Relaxed structures from a DFT study of NH3 adsorbed on fluorinated α-Al2O3(1-102), with 8.2 terminal F and 8.2 bridging F per nm²

They can include metastable forms and reference structures, such as a clean host or a free molecule. Learned potentials proposed many of the starting structures, and made any amorphous part.

A slab (Al60F40H3NO70), relaxed in r2SCAN+rVV10 with the first 60 atoms held:
174
Lattice="10.7983 0 0 0.6738 11.2722 0 0 0 29" pbc="T T F"
F 8.85 0.266 5
F 0.411 1.904 5.001
F 4.666 2.52 5.001
F 7.024 4.159 5.001
F 0.482 4.775 5.001
F 2.84 6.413 5.001
F 7.095 7.029 5
F 9.453 8.667 5.001
F 2.911 9.284 5.001
F 5.269 10.922 5.001
F 1.98 0.335 6.452
F 6.678 0.714 6.452
F 8.594 2.59 6.452
F 2.493 2.968 6.452
F 4.409 4.844 6.452
F 9.107 5.222 6.452
F 11.023 7.099 6.452
F 4.922 7.477 6.452
F 6.838 9.353 6.452
F 0.738 9.731 6.452
Al 8.525 0.551 6.565
Al 0.829 1.789 6.566
Al 4.34 2.805 6.566
Al 7.442 4.043 6.566
Al 10.954 5.06 6.566
Al 3.258 6.297 6.566
Al 6.769 7.314 6.565
Al 9.871 8.552 6.565
Al 2.585 9.569 6.565
Al 5.686 10.806 6.566
O 10.213 0.896 7.395
O 4.372 1.134 7.395
O 6.029 3.15 7.395
O 10.986 3.389 7.395
O 1.844 5.405 7.395
O 6.801 5.643 7.395
O 8.458 7.659 7.395
O 2.617 7.898 7.395
O 4.273 9.914 7.395
O 9.231 10.152 7.395
Al 2.865 0.33 8.176
Al 6.187 1.45 8.176
Al 9.479 2.585 8.176
Al 2.002 3.704 8.176
Al 5.295 4.839 8.176
Al 8.616 5.959 8.176
Al 1.11 7.094 8.176
Al 4.431 8.213 8.176
Al 7.724 9.348 8.176
Al 11.045 10.468 8.176
O 8.004 1.367 8.489
O 1.796 1.802 8.488
O 3.819 3.622 8.489
O 8.411 4.057 8.489
O 10.433 5.876 8.489
O 4.226 6.311 8.489
O 6.248 8.13 8.489
O 10.84 8.565 8.489
O 2.063 10.385 8.489
O 6.655 10.82 8.489
O 5.488 1.723 9.847
O 10.096 2.153 9.847
O 1.304 3.989 9.848
O 5.912 4.416 9.849
O 4.148 11.162 9.849
O 7.923 6.239 9.852
O 1.723 6.672 9.856
O 3.735 8.483 9.86
O 8.338 8.919 9.855
O 10.352 10.744 9.854
Al 8.584 0.929 10.191
Al 1.111 2.047 10.191
Al 4.407 3.183 10.188
Al 7.724 4.306 10.19
Al 11.017 5.447 10.193
Al 3.541 6.558 10.192
Al 6.835 7.69 10.194
Al 10.155 8.815 10.195
Al 2.654 9.948 10.194
Al 5.96 11.065 10.192
O 7.095 0.086 10.909
O 1.233 0.345 10.92
O 2.911 2.332 10.866
O 7.836 2.59 10.87
O 9.532 4.611 10.908
O 3.666 4.859 10.896
O 5.346 6.858 10.923
O 10.276 7.114 10.93
O 1.161 9.114 10.927
O 6.089 9.359 10.925
Al 3.025 0.658 11.641
Al 6.351 1.773 11.618
Al 9.654 2.895 11.61
Al 2.17 4.018 11.597
Al 5.476 5.147 11.636
Al 8.786 6.263 11.65
Al 1.285 7.406 11.645
Al 4.594 8.521 11.648
Al 7.899 9.66 11.633
Al 11.209 10.797 11.635
O 4.836 0.535 11.968
O 9.461 0.968 11.992
O 0.658 2.793 11.975
O 5.271 3.228 11.969
O 7.293 5.051 11.985
O 1.094 5.487 11.986
O 3.097 7.294 12.004
O 7.703 7.728 11.988
O 9.715 9.556 11.982
O 3.509 9.986 11.987
O 8.91 3.127 13.227
O 2.775 3.53 13.204
O 6.915 1.314 13.305
O 4.786 5.405 13.337
O 7.218 9.906 13.345
O 2.341 0.911 13.37
O 9.393 5.835 13.373
O 0.615 7.67 13.366
O 5.187 8.092 13.359
O 1.005 10.385 13.353
Al 5.464 0.11 13.627
Al 4.508 3.507 13.63
Al 10.331 9.145 13.648
Al 8.743 1.334 13.658
Al 1.313 2.475 13.674
Al 7.936 4.56 13.653
Al 0.438 5.731 13.674
Al 3.698 6.842 13.683
Al 7.002 7.991 13.654
Al 2.824 10.274 13.655
O 4.731 1.803 14.428
O 6.407 3.811 14.437
O 8.832 8.338 14.437
O 2.979 8.573 14.448
O 4.632 10.581 14.425
O 9.606 10.857 14.422
O 0.607 4.085 14.47
O 2.195 6.071 14.548
O 7.186 6.288 14.453
O 10.61 1.682 14.623
Al 3.314 0.921 15.219
Al 6.395 2.14 15.215
Al 5.743 5.384 15.242
Al 8.874 6.658 15.209
Al 4.682 8.905 15.236
Al 8.173 9.955 15.207
Al 11.284 11.188 15.224
F 8.178 1.883 15.314
F 4.063 4.198 15.316
Al 1.558 7.716 15.255
F 6.313 0.09 15.362
F 2.244 2.422 15.4
F 8.916 4.505 15.413
F 10.706 6.495 15.401
F 4.614 6.855 15.385
F 6.528 8.736 15.378
F 11.195 9.176 15.373
F 2.324 11.008 15.396
Al 10.221 3.23 15.708
Al 2.145 4.525 15.732
F 10.328 0.206 16.834
F 3.719 0.814 16.8
F 6.245 2.395 16.837
F 0.722 3.828 16.768
F 6.176 5.234 16.812
F 8.583 6.822 16.81
F 4.363 9.175 16.811
F 8.6 9.865 16.784
F 1.828 7.674 16.862
F 2.756 5.159 17.116
N 9.326 2.711 17.385
H 8.311 2.842 17.412
H 9.497 1.718 17.573
H 9.717 3.235 18.165
